Relaxed structures: I4/mmm In(110) on Pm-3m Mg3NF3(100)

8 cells of In(110) on 5 of Mg3NF3(100), with [001] along [012]; the film is strained by +0.0% and −1.0% in the plane and +1.4% along its normal. The learned potential PET-MAD placed the film on the substrate, for up to three pairs of terminations. DFT then relaxed up to 6 Å on each side of the interface, with the rest of the substrate held and the rest of the film rigid, and the same atoms of each slab alone.

The interface (F75In40Mg75N25), relaxed in r2SCAN+rVV10:
215
Lattice="4.1812 8.3625 0 -8.3625 4.1812 0 0 0 44.8" pbc="T T F"
F -0.005 2.088 6.739
F -6.278 4.179 6.738
F -2.097 4.179 6.738
F 2.084 4.179 6.738
F -4.186 6.27 6.739
F -0.005 6.27 6.739
F -2.097 8.361 6.738
F 2.084 8.361 6.738
F -4.186 10.451 6.739
F -0.005 10.451 6.739
Mg -2.095 2.087 6.808
Mg -6.276 6.268 6.808
Mg -2.095 6.268 6.808
Mg 2.087 6.268 6.808
Mg -2.095 10.449 6.808
Mg -0.004 2.087 8.836
Mg -6.277 4.179 8.834
Mg -2.096 4.179 8.834
Mg 2.085 4.179 8.834
Mg -4.185 6.269 8.836
Mg -0.004 6.269 8.836
Mg -2.096 8.36 8.834
Mg 2.085 8.36 8.834
Mg -4.185 10.45 8.836
Mg -0.004 10.45 8.836
N -2.094 2.088 8.861
F -4.185 4.179 8.873
F -0.004 4.179 8.873
N -6.275 6.269 8.861
N -2.094 6.269 8.861
N 2.087 6.269 8.861
F -4.185 8.361 8.873
F -0.004 8.36 8.873
F 4.178 8.361 8.873
N -2.094 10.451 8.861
Mg -2.092 2.089 10.952
F -0.002 2.089 10.953
F -6.276 4.18 10.953
F -2.094 4.18 10.953
F 2.087 4.18 10.953
Mg -6.273 6.271 10.952
F -4.183 6.27 10.953
Mg -2.092 6.271 10.952
F -0.002 6.271 10.953
Mg 2.089 6.271 10.952
F -2.094 8.361 10.953
F 2.087 8.361 10.953
F -4.183 10.452 10.953
Mg -2.092 10.452 10.952
F -0.002 10.452 10.953
F 0 0 13.048
Mg -4.181 2.091 13.048
N -2.091 2.091 13.048
Mg 0 2.091 13.048
Mg -6.272 4.181 13.048
F -4.181 4.181 13.048
Mg -2.091 4.181 13.048
F 0 4.181 13.048
Mg 2.091 4.181 13.048
N -6.272 6.272 13.048
Mg -4.181 6.272 13.048
N -2.091 6.272 13.048
Mg 0 6.272 13.048
N 2.091 6.272 13.048
F -4.181 8.362 13.048
Mg -2.091 8.363 13.048
F 0 8.363 13.048
Mg 2.091 8.362 13.048
Mg -4.181 10.453 13.048
N -2.091 10.453 13.048
F -4.181 2.091 15.139
Mg -2.091 2.091 15.139
F 0 2.091 15.139
F -6.272 4.181 15.139
F -2.091 4.181 15.139
F 2.091 4.181 15.139
Mg -6.272 6.272 15.139
F -4.181 6.272 15.139
Mg -2.091 6.272 15.139
F 0 6.272 15.139
Mg 2.091 6.272 15.139
F -2.091 8.363 15.139
F 2.091 8.362 15.139
F -4.181 10.453 15.139
Mg -2.091 10.453 15.139
F 0 0 17.23
Mg -4.181 2.091 17.23
N -2.091 2.091 17.23
Mg 0 2.091 17.23
Mg -6.272 4.181 17.23
F -4.181 4.181 17.23
Mg -2.091 4.181 17.23
F 0 4.181 17.23
Mg 2.091 4.181 17.23
N -6.272 6.272 17.23
Mg -4.181 6.272 17.23
N -2.091 6.272 17.23
Mg 0 6.272 17.23
N 2.091 6.272 17.23
F -4.181 8.362 17.23
Mg -2.091 8.363 17.23
F 0 8.363 17.23
Mg 2.091 8.362 17.23
Mg -4.181 10.453 17.23
N -2.091 10.453 17.23
F -4.181 2.091 19.32
Mg -2.091 2.091 19.32
F 0 2.091 19.32
F -6.272 4.181 19.32
F -2.091 4.181 19.32
F 2.091 4.181 19.32
Mg -6.272 6.272 19.32
F -4.181 6.272 19.32
Mg -2.091 6.272 19.32
F 0 6.272 19.32
Mg 2.091 6.272 19.32
F -2.091 8.363 19.32
F 2.091 8.362 19.32
F -4.181 10.453 19.32
Mg -2.091 10.453 19.32
F -0.001 0.003 21.425
Mg -4.183 2.094 21.422
N -2.093 2.09 21.422
Mg -0.001 2.093 21.422
Mg -6.273 4.183 21.421
F -4.183 4.182 21.42
Mg -2.091 4.184 21.427
F 0.001 4.184 21.425
Mg 2.09 4.186 21.422
N -6.275 6.274 21.418
Mg -4.182 6.275 21.42
N -2.091 6.276 21.417
Mg -0.001 6.276 21.426
N 2.093 6.279 21.422
F -4.184 8.369 21.422
Mg -2.091 8.367 21.424
F 0.001 8.369 21.426
Mg 2.09 8.367 21.422
Mg -4.182 10.457 21.424
N -2.092 10.459 21.422
Mg -2.095 2.1 23.519
F -0.006 2.079 23.522
F -6.278 4.175 23.536
F -2.096 4.162 23.512
F 2.094 4.198 23.517
Mg -6.252 6.265 23.51
F -4.199 6.277 23.5
Mg -2.106 6.287 23.511
F 0.021 6.298 23.515
Mg 2.081 6.293 23.519
F -2.087 8.395 23.512
Mg -2.093 10.45 23.521
F 0 10.448 23.543
F -4.188 10.473 23.542
F 2.083 8.373 23.551
F 0.007 4.179 25.498
F -4.2 8.391 25.533
F -0.009 0.005 25.593
Mg -4.178 2.1 25.646
Mg 0.006 2.106 25.605
F -4.19 4.178 25.572
Mg 2.084 4.182 25.59
N -6.27 6.282 25.621
N -2.101 6.287 25.564
F 0.005 8.381 25.607
Mg -4.188 10.459 25.649
N -2.087 2.107 25.66
Mg -6.267 4.204 25.66
Mg -2.094 4.231 25.654
Mg -4.162 6.286 25.697
Mg -0.044 6.276 25.651
N 2.076 6.277 25.664
Mg -2.103 8.334 25.686
Mg 2.081 8.369 25.681
N -2.095 10.457 25.654
In -2.013 10.51 28.106
In -1.994 2.175 28.16
In 2.068 6.081 28.18
In -6.606 6.6 28.224
In -0.922 5.137 28.663
In -4.151 4.596 28.937
In -3.755 7.894 28.867
In -4.235 12.391 29.035
In 0.031 8.382 29.09
In 2.097 4.42 30.988
In -4.114 2.449 31.11
In -0.955 3.351 31.093
In -1.933 6.663 31.079
In -3.124 9.915 31.096
In -6.454 5.181 31.19
In 2.184 7.97 31.471
In -0.82 1.775 33.612
In -5.002 3.866 33.612
In -1.866 4.911 33.612
In 1.27 5.956 33.612
In -6.047 7.002 33.612
In -2.911 8.047 33.612
In 0.225 9.092 33.612
In -3.956 11.183 33.612
In -2.91 2.813 35.955
In 0.226 3.858 35.955
In -7.091 4.904 35.955
In -3.955 5.949 35.955
In -0.819 6.994 35.955
In 2.317 8.04 35.955
In -5.001 9.085 35.955
In -1.865 10.13 35.955
In -0.819 1.774 38.317
In -5 3.864 38.317
In -1.864 4.91 38.317
In 1.272 5.955 38.317
In -6.046 7 38.317
In -2.91 8.045 38.317
In 0.226 9.091 38.317
In -3.955 11.181 38.317

The strained slab of I4/mmm In(110) alone (In40), relaxed in r2SCAN+rVV10:
40
Lattice="4.1812 8.3625 0 -8.3625 4.1812 0 0 0 23.04" pbc="T T F"
In -2.094 1.458 6.75
In 1.042 2.504 6.75
In -6.275 3.549 6.75
In -3.139 4.594 6.75
In -0.003 5.639 6.75
In 3.133 6.685 6.75
In -4.184 7.73 6.75
In -1.048 8.775 6.75
In -0.003 0.41 9.146
In -4.184 2.501 9.146
In -1.048 3.546 9.146
In 2.087 4.592 9.146
In -5.23 5.637 9.146
In -2.094 6.682 9.146
In 1.042 7.728 9.146
In -3.139 9.818 9.146
In -2.093 1.456 11.521
In 1.043 2.501 11.521
In -6.274 3.547 11.521
In -3.139 4.592 11.521
In -0.003 5.637 11.521
In 3.133 6.683 11.521
In -4.184 7.728 11.521
In -1.048 8.773 11.521
In -0.002 0.403 13.863
In -4.183 2.494 13.863
In -1.047 3.539 13.863
In 2.089 4.585 13.863
In -5.228 5.63 13.863
In -2.092 6.675 13.863
In 1.043 7.721 13.863
In -3.138 9.811 13.863
In -2.092 1.454 16.225
In 1.044 2.5 16.225
In -6.273 3.545 16.225
In -3.137 4.59 16.225
In -0.001 5.636 16.225
In 3.135 6.681 16.225
In -4.183 7.726 16.225
In -1.047 8.771 16.225

The interface (F75In40Mg75N25), relaxed in r2SCAN+rVV10:
215
Lattice="4.1812 8.3625 0 -8.3625 4.1812 0 0 0 44.8" pbc="T T F"
F -4.186 4.178 6.64
F -0.005 4.178 6.64
F -4.186 8.36 6.64
F -0.005 8.36 6.64
F 4.177 8.36 6.64
N -2.096 2.088 6.889
Mg -0.005 2.087 6.85
Mg -6.277 4.178 6.851
Mg -2.096 4.178 6.851
Mg 2.086 4.178 6.851
N -6.277 6.269 6.889
Mg -4.186 6.269 6.85
N -2.096 6.269 6.889
Mg -0.005 6.269 6.85
N 2.085 6.269 6.889
Mg -2.096 8.359 6.851
Mg 2.086 8.359 6.851
Mg -4.186 10.45 6.85
Mg -0.005 10.45 6.85
N -2.096 10.45 6.889
Mg -2.095 2.088 8.981
F -0.003 2.087 8.987
F -6.277 4.179 8.988
F -2.095 4.179 8.988
F 2.086 4.179 8.988
Mg -6.276 6.269 8.981
F -4.184 6.269 8.987
Mg -2.095 6.269 8.981
F -0.003 6.269 8.987
Mg 2.086 6.269 8.981
F -2.096 8.36 8.988
F 2.086 8.36 8.988
F -4.184 10.45 8.987
F -0.003 10.45 8.987
Mg -2.095 10.45 8.981
F 0 0 11.094
N -2.091 2.09 11.09
Mg -0.001 2.089 11.083
Mg -6.272 4.18 11.081
F -4.182 4.181 11.094
Mg -2.091 4.18 11.081
F 0 4.181 11.094
Mg 2.09 4.18 11.081
N -6.272 6.271 11.09
Mg -4.182 6.27 11.083
N -2.091 6.271 11.09
Mg -0.001 6.27 11.083
N 2.09 6.271 11.09
F -4.182 8.362 11.094
Mg -2.091 8.361 11.081
F 0 8.362 11.094
Mg 2.091 8.361 11.081
Mg -4.182 10.451 11.083
N -2.091 10.452 11.09
Mg -0.001 10.451 11.083
F -4.181 2.091 13.184
Mg -2.091 2.091 13.184
F 0 2.091 13.184
F -6.272 4.181 13.184
F -2.091 4.181 13.184
F 2.091 4.181 13.184
Mg -6.272 6.272 13.184
F -4.181 6.272 13.184
Mg -2.091 6.272 13.184
F 0 6.272 13.184
Mg 2.091 6.272 13.184
F -2.091 8.363 13.184
F 2.091 8.362 13.184
F -4.181 10.453 13.184
Mg -2.091 10.453 13.184
F 0 0 15.275
Mg -4.181 2.091 15.275
N -2.091 2.091 15.275
Mg 0 2.091 15.275
Mg -6.272 4.181 15.275
F -4.181 4.181 15.275
Mg -2.091 4.181 15.275
F 0 4.181 15.275
Mg 2.091 4.181 15.275
N -6.272 6.272 15.275
Mg -4.181 6.272 15.275
N -2.091 6.272 15.275
Mg 0 6.272 15.275
N 2.091 6.272 15.275
F -4.181 8.362 15.275
Mg -2.091 8.363 15.275
F 0 8.363 15.275
Mg 2.091 8.362 15.275
Mg -4.181 10.453 15.275
N -2.091 10.453 15.275
F -4.181 2.091 17.366
Mg -2.091 2.091 17.366
F 0 2.091 17.366
F -6.272 4.181 17.366
F -2.091 4.181 17.366
F 2.091 4.181 17.366
Mg -6.272 6.272 17.366
F -4.181 6.272 17.366
Mg -2.091 6.272 17.366
F 0 6.272 17.366
Mg 2.091 6.272 17.366
F -2.091 8.363 17.366
F 2.091 8.362 17.366
F -4.181 10.453 17.366
Mg -2.091 10.453 17.366
F 0 0 19.456
Mg -4.181 2.091 19.456
N -2.091 2.091 19.456
Mg 0 2.091 19.456
Mg -6.272 4.181 19.456
F -4.181 4.181 19.456
Mg -2.091 4.181 19.456
F 0 4.181 19.456
Mg 2.091 4.181 19.456
N -6.272 6.272 19.456
Mg -4.181 6.272 19.456
N -2.091 6.272 19.456
Mg 0 6.272 19.456
N 2.091 6.272 19.456
F -4.181 8.362 19.456
Mg -2.091 8.363 19.456
F 0 8.363 19.456
Mg 2.091 8.362 19.456
Mg -4.181 10.453 19.456
N -2.091 10.453 19.456
F -4.181 2.09 21.558
Mg -2.09 2.092 21.555
F 0 2.091 21.558
F -6.274 4.181 21.559
F -2.09 4.182 21.557
F 2.09 4.182 21.559
Mg -6.274 6.27 21.555
F -4.183 6.274 21.558
Mg -2.093 6.275 21.554
F 0.001 6.273 21.558
Mg 2.092 6.271 21.554
F -2.091 8.363 21.558
F 2.091 8.361 21.558
F -4.182 10.452 21.559
Mg -2.09 10.452 21.556
N -2.09 2.091 23.65
F -4.181 4.183 23.638
F 0 4.186 23.642
N -2.091 6.274 23.649
F -4.186 8.363 23.647
F 0.003 8.36 23.643
F 4.178 8.36 23.645
Mg -4.181 2.091 23.668
Mg -0.001 2.091 23.671
Mg -6.273 4.179 23.669
Mg -2.092 4.183 23.661
Mg 2.088 4.179 23.664
N -6.274 6.273 23.652
Mg -4.184 6.272 23.664
Mg -0.002 6.274 23.659
N 2.09 6.272 23.652
Mg -2.091 8.363 23.672
Mg 2.092 8.365 23.661
Mg -4.179 10.451 23.666
N -2.092 10.451 23.654
Mg -2.094 2.109 25.709
Mg -6.277 6.255 25.713
Mg -2.102 6.271 25.705
Mg 2.088 6.272 25.698
Mg -2.073 10.454 25.719
F -4.168 2.088 25.755
F -0.008 2.101 25.768
F -6.277 4.175 25.757
F -2.085 4.197 25.761
F 2.071 4.184 25.79
F -4.191 6.277 25.768
F 0.006 6.276 25.786
F -2.087 8.356 25.769
F 2.097 8.356 25.79
F -4.189 10.438 25.787
In 0.742 4.207 28.525
In -0.376 7.42 28.608
In 2.77 8.475 28.645
In -4.429 9.528 28.618
In -2.402 3.253 28.844
In -3.525 6.384 28.785
In -6.65 5.275 28.867
In -1.345 10.541 28.918
In 1.747 6.341 31.044
In -1.328 5.354 31.119
In -5.579 7.465 31.131
In -0.331 2.205 31.166
In -4.5 4.303 31.195
In -2.425 8.444 31.163
In 0.746 9.453 31.158
In -3.532 11.572 31.162
In -2.387 3.295 33.544
In 0.749 4.341 33.544
In -6.568 5.386 33.544
In -3.432 6.431 33.544
In -0.296 7.477 33.544
In 2.84 8.522 33.544
In -4.478 9.567 33.544
In -1.342 10.613 33.544
In -0.295 2.243 35.886
In -4.477 4.333 35.886
In -1.341 5.379 35.886
In 1.795 6.424 35.886
In -5.522 7.469 35.886
In -2.386 8.515 35.886
In 0.75 9.56 35.886
In -3.431 11.65 35.886
In -2.386 3.294 38.249
In 0.75 4.339 38.249
In -6.567 5.384 38.249
In -3.431 6.43 38.249
In -0.295 7.475 38.249
In 2.841 8.52 38.249
In -4.476 9.566 38.249
In -1.34 10.611 38.249
